Relaxed structures: amorphous Co82Y18

A learned potential made each cell by melting and quenching, and DFT then relaxed it at 0 K.

A cell of the glass, with its volume free (Co82Y18), relaxed in r2SCAN:
100
Lattice="11.2247 0 0 0 11.2247 0 0 0 11.2247" pbc="T T T"
Co 3.6 8.734 0.172
Y 5.88 4.979 0.342
Co 10.238 5.632 0.284
Co 8.561 4.061 0.52
Co 4.366 10.886 0.45
Co 5.396 2.036 0.633
Co 8.735 10.961 0.623
Y 6.446 8.493 0.825
Co 1.105 4.722 0.899
Co 9.35 8.255 0.888
Co 1.47 2.306 1.004
Y 1.088 7.864 1.005
Co 1.88 11.036 1.133
Co 7.623 1.947 1.206
Co 3.546 3.692 1.334
Co 8.306 6.3 1.52
Co 4.163 6.996 1.621
Co 6.123 0.199 2.03
Y 10.234 2.52 2.046
Co 3.799 1.43 2.228
Y 10.621 10.34 2.426
Co 2.389 5.863 2.469
Co 7.823 9.968 2.614
Co 8.086 4.54 2.857
Y 3.917 9.619 2.902
Co 1.74 3.622 3.006
Co 4.395 4.992 3.154
Y 10.728 5.626 3.203
Co 6.409 6.256 3.234
Co 8.337 0.853 3.274
Co 8.537 7.874 3.268
Y 6.255 2.784 3.638
Y 1.664 0.955 3.827
Co 1.861 7.786 3.89
Co 10.729 8.158 4.055
Co 4.354 7.184 4.164
Co 4.534 0.76 4.31
Co 3.582 3.067 4.255
Co 6.587 8.536 4.41
Co 9.018 3.243 4.536
Co 6.532 10.928 4.479
Co 0.15 3.145 4.654
Co 2.108 5.39 4.705
Co 9.046 10.072 4.742
Co 10.252 1.018 4.83
Y 8.279 5.834 5.643
Co 8.092 1.193 5.657
Co 0.53 6.915 5.792
Y 0.756 9.809 5.936
Co 3.111 1.373 6.001
Co 2.032 3.479 5.978
Co 2.874 7.29 5.99
Y 4.728 4.97 6.105
Co 9.746 8.17 6.172
Co 11.103 4.716 6.264
Y 4.326 9.699 6.299
Co 6.164 7.498 6.422
Co 7.501 3.347 6.591
Co 9.894 2.727 6.67
Co 0.817 1.546 6.815
Co 9.895 0.222 7.026
Y 5.55 1.581 7.021
Y 7.635 9.871 7.065
Co 2.061 5.58 7.412
Co 2.502 0.047 7.775
Co 10.859 6.51 7.848
Co 4.331 7.258 7.776
Co 3.098 3.003 7.973
Co 8.246 1.681 8.157
Co 8.487 7.368 8.197
Co 0.757 3.753 8.263
Co 10.233 9.056 8.283
Co 6.114 3.891 8.384
Co 6.467 6.081 8.48
Co 0.406 10.881 8.655
Co 10.571 1.874 8.754
Y 1.858 8.128 8.847
Y 9.087 4.527 8.943
Co 3.833 5.245 9.022
Co 6.367 8.352 8.96
Co 4.045 0.696 9.203
Co 4.372 9.59 9.305
Co 1.633 1.713 9.375
Co 9.385 11.121 9.395
Co 4.583 2.933 9.835
Co 0.792 5.59 9.841
Co 10.326 7.347 9.996
Co 8.542 9.025 9.983
Y 6.626 0.033 10.104
Co 4.724 7.193 10.112
Co 6.973 2.719 10.16
Co 2.232 10.578 10.179
Co 2.392 3.774 10.31
Co 7.96 6.707 10.442
Co 9.09 1.905 10.596
Co 11.151 3.304 10.576
Co 10.836 9.714 10.682
Co 0.097 0.758 10.959
Co 3.196 1.525 11.14
Co 2.922 5.991 11.112

A cell of the glass, with its volume free (Co82Y18), relaxed in r2SCAN:
100
Lattice="11.2485 0 0 0 11.2485 0 0 0 11.2485" pbc="T T T"
Co 5.191 1.675 0.064
Y 0.956 3.674 0.052
Co 7.519 4.939 0.222
Co 2.91 7.603 0.328
Co 1.915 10.094 0.359
Y 9.939 1.287 0.53
Co 7.373 2.6 0.809
Co 5.44 3.931 0.917
Co 3.456 5.168 0.955
Co 7.045 0.355 1.061
Co 1.095 6.272 1.12
Co 3.358 2.728 1.225
Co 3.562 0.342 1.275
Co 1.285 1.154 1.341
Y 5.789 6.965 1.316
Co 10.973 10.152 1.437
Co 9.27 3.838 1.477
Co 10.258 7.642 1.789
Co 1.284 8.432 1.933
Co 3.531 9.142 2.042
Co 8.514 6.125 2.137
Co 5.62 10.273 2.064
Co 10.76 5.254 2.422
Co 5.357 1.626 2.562
Co 7.111 4.267 2.583
Co 2.946 6.797 2.616
Co 1.778 4.624 2.842
Co 1.712 10.645 2.791
Co 11.199 2.877 2.901
Y 8.34 9.302 3.035
Co 2.468 1.862 3.178
Co 11.044 0.529 3.295
Y 8.255 1.64 3.42
Y 4.531 4.25 3.616
Co 0.695 7.003 3.641
Co 3.846 11.03 3.583
Co 11.19 9.31 3.743
Co 9.041 4.375 3.924
Co 7.189 6.226 4.127
Co 9.649 6.852 4.121
Y 5.036 8.207 4.184
Co 2.423 8.879 4.158
Co 6.014 11.054 4.439
Co 0.015 4.827 4.657
Co 1.864 3.314 4.864
Co 1.753 0.435 5.01
Co 6.007 2.135 4.991
Co 9.851 10.709 5.116
Co 3.816 1.532 5.228
Co 6.962 4.133 5.193
Y 2.642 6.158 5.462
Y 10.612 2.05 5.834
Co 9.877 8.458 5.753
Co 4.011 10.309 5.844
Co 7.855 0.21 5.916
Co 5.699 6.133 6.063
Co 11.229 6.653 6.217
Y 7.18 8.826 6.4
Y 1.113 9.393 6.431
Y 8.867 5.552 6.538
Co 5.642 0.589 6.723
Co 1.851 2.33 6.923
Co 0.663 4.417 6.852
Co 4.124 8.267 6.893
Y 4.415 3.501 7.221
Co 9.603 10.438 7.439
Co 3.17 0.459 7.473
Y 7.715 2.584 7.601
Co 4.158 6.247 7.941
Co 1.597 6.458 7.92
Co 6.454 5.306 8.047
Co 0.721 0.47 8.07
Co 4.861 10.184 8.234
Co 7.325 10.972 8.321
Y 10.082 7.798 8.647
Co 11.2 2.648 8.73
Co 2.021 4.266 8.714
Co 5.263 1.364 8.927
Co 10.658 4.912 8.856
Co 9.686 0.867 8.965
Co 2.588 2.046 9.102
Y 2.484 8.851 9.195
Co 8.226 5.505 9.397
Y 6.09 7.89 9.388
Co 11.153 10.236 9.756
Co 6.397 3.37 9.905
Co 3.143 5.875 9.997
Co 3.559 0.175 10.101
Co 7.572 1.295 10.086
Co 9.08 3.441 10.138
Co 5.362 5.357 10.107
Co 0.899 6.362 10.083
Co 3.912 3.479 10.253
Co 1.22 0.757 10.385
Co 5.935 10.788 10.367
Y 8.59 9.797 10.815
Co 0.152 8.301 11.085
Co 10.116 5.576 11.192
Co 8.536 7.163 11.236
Co 4.389 9.464 11.236

A cell of the glass, with its volume free (Co82Y18), relaxed in r2SCAN:
100
Lattice="11.2547 0 0 0 11.2547 0 0 0 11.2547" pbc="T T T"
Co 1.404 0.252 0.084
Co 3.072 5.56 0.162
Co 5.525 6.541 0.17
Y 10.062 9.724 0.199
Co 10.803 1.721 0.266
Co 3.27 7.937 0.259
Co 10.467 4.717 0.541
Co 0.677 7.005 0.56
Co 8.722 3.001 0.688
Co 6.769 1.576 1.15
Co 9.369 6.91 1.123
Co 7.434 10.465 1.149
Co 6.495 3.907 1.158
Co 5.696 8.747 1.182
Co 1.425 9.357 1.309
Co 5.144 11.158 1.578
Co 4.44 4.605 1.693
Co 9.104 0.894 1.762
Y 1.716 3.348 1.807
Co 7.054 6.502 1.82
Co 2.755 0.196 1.945
Co 0.191 0.364 2.147
Co 8.696 4.859 2.117
Co 4.458 6.943 2.165
Co 3.63 9.32 2.22
Co 7.994 8.601 2.332
Co 10.369 2.83 2.395
Co 11.117 5.768 2.438
Co 2.048 7.123 2.501
Co 10.797 8.2 2.486
Co 7.964 2.63 2.946
Co 9.597 10.223 2.937
Co 7.292 0.339 3.285
Co 5.73 9.813 3.357
Y 4.62 1.876 3.47
Co 8.862 6.886 3.642
Co 1.604 1.214 3.691
Co 3.557 5.488 3.667
Co 6.289 7.554 3.773
Y 6.321 4.758 3.871
Co 1.371 4.936 4.007
Co 3.992 8.14 4.133
Y 1.381 9.632 4.088
Co 0.181 6.982 4.441
Co 7.768 9.454 4.522
Y 9.787 4.42 4.599
Co 9.877 8.715 4.82
Y 9.8 0.783 4.882
Co 4.086 10.565 4.862
Co 7.027 2.135 5.044
Co 0.8 2.882 4.964
Co 2.362 6.904 5.242
Co 6.367 11.164 5.463
Co 4.723 6.525 5.735
Co 5.74 8.851 5.723
Y 3.235 3.989 6.146
Co 0.789 5.413 6.187
Y 2.072 0.72 6.401
Co 5.031 1.717 6.433
Y 7.477 6.408 6.427
Co 10.089 6.947 6.354
Co 3.437 8.801 6.39
Co 6.108 3.789 6.466
Co 8.383 3.427 6.608
Co 10.563 2.618 6.762
Y 8.254 9.347 7.307
Co 9.945 4.941 7.359
Y 0.789 8.449 7.387
Co 2.912 6.522 7.533
Co 5.231 7.817 7.755
Co 1.116 3.278 7.919
Co 5.097 5.368 7.892
Y 7.516 1.358 7.967
Y 4.88 10.708 8.062
Co 3.164 1.926 8.436
Co 0.758 5.471 8.389
Co 5.153 3.006 8.468
Co 7.345 4.484 8.629
Y 10.884 0.328 8.791
Co 3.218 8.708 8.923
Co 3.105 4.473 9.155
Co 2.354 11.117 9.232
Co 6.668 6.689 9.31
Y 9.831 3.404 9.478
Y 9.765 6.857 9.515
Co 4.152 6.648 9.577
Co 1.816 6.887 9.755
Co 7.608 9.971 9.932
Co 1.427 2.196 9.987
Co 5.429 8.73 10.088
Co 5.352 4.584 10.241
Co 6.949 2.81 10.31
Co 1.377 9.174 10.267
Co 1.106 4.547 10.507
Co 8.472 0.879 10.643
Co 6.046 0.115 10.657
Co 7.842 5.26 11.002
Y 4.096 2.135 11.075
Co 7.595 7.945 11.128
Co 3.682 10.241 11.103

A cell of the glass, with its volume free (Co82Y18), relaxed in r2SCAN:
100
Lattice="11.2429 0 0 0 11.2429 0 0 0 11.2429" pbc="T T T"
Co 2.919 4.314 0.11
Co 0.615 4.504 0.392
Co 6.269 5.759 0.498
Y 10.243 6.88 0.964
Co 1.154 8.915 1.175
Co 3.397 10.198 1.216
Co 8.287 4.734 1.348
Co 9.237 0.064 1.406
Co 5.323 8.03 1.398
Co 8.351 9.054 1.377
Co 0.372 11.199 1.41
Y 6.335 11.074 1.516
Y 5.012 2.994 1.553
Co 1.855 6.202 1.562
Co 2.239 1.086 1.659
Co 7.662 2.46 1.717
Y 10.409 2.576 1.873
Co 4.147 5.734 2.068
Co 7.443 6.926 2.245
Co 3.131 8.034 2.301
Co 10.527 9.422 2.514
Y 2.118 3.542 2.87
Co 6.289 5.098 3.012
Co 3.854 0.672 3.122
Co 1.855 10.196 3.106
Co 0.824 7.708 3.252
Co 4.495 9.61 3.312
Co 6.715 8.848 3.418
Co 8.262 3.927 3.536
Co 8.599 10.438 3.524
Co 10.71 0.425 3.633
Co 8.487 1.564 3.732
Co 4.95 7.149 3.708
Co 9.144 7.948 3.665
Co 2.534 6.107 3.929
Y 10.66 5.332 4.037
Co 6.277 3.051 4.232
Co 4.401 4.529 4.347
Co 1.645 1.08 4.388
Co 2.769 8.386 4.613
Co 3.963 2.284 4.729
Y 6.088 0.304 4.947
Co 10.921 2.439 4.968
Co 3.191 10.616 5.091
Co 7.974 9.105 5.34
Y 0.01 9.513 5.27
Co 5.097 8.908 5.463
Y 7.089 6.516 5.561
Co 1.145 6.873 5.768
Co 9.761 7.187 5.852
Y 1.993 3.798 6.285
Y 8.999 0.333 6.411
Y 8.593 3.603 6.379
Y 3.893 6.446 6.388
Co 0.675 0.855 6.557
Co 2.997 1.06 6.601
Co 4.615 10.539 7.051
Co 10.893 5.226 7.158
Co 6.833 9.661 7.241
Co 11.017 2.828 7.339
Y 5.217 3.122 7.324
Co 9.001 8.792 7.45
Co 11.042 7.805 7.726
Co 5.136 8.227 7.776
Y 2.223 9.52 7.771
Co 1.563 6.33 8.037
Co 8.967 6.25 8.003
Co 6.241 0.547 8.085
Co 9.898 1.355 8.642
Co 10.856 10.259 8.625
Co 3.889 0.772 8.673
Co 7.239 4.765 8.651
Co 7.245 7.749 8.708
Co 7.687 2.155 8.779
Co 1.285 1.256 8.857
Co 3.341 5.028 8.933
Co 5.496 6.207 9.046
Co 3.383 7.393 9.065
Co 1.232 4.081 9.207
Co 10.861 6.145 9.492
Co 3.24 2.729 9.602
Co 9.527 8.067 9.692
Y 8.192 10.485 9.723
Y 9.825 3.732 9.887
Co 0.811 8.327 9.938
Y 4.966 9.621 10.007
Co 5.134 4.109 10.108
Co 5.743 1.662 10.161
Co 8.239 6.011 10.337
Co 1.718 6.226 10.449
Co 10.728 0.727 10.624
Co 1.66 10.685 10.594
Co 7.202 3.646 10.803
Co 8.434 1.581 11.014
Co 7.136 7.937 11.05
Co 3.624 0.939 11.097
Co 1.359 2.328 11.111
Co 4.131 6.302 11.076
Co 2.899 8.256 11.152
Co 10.487 9.659 11.196
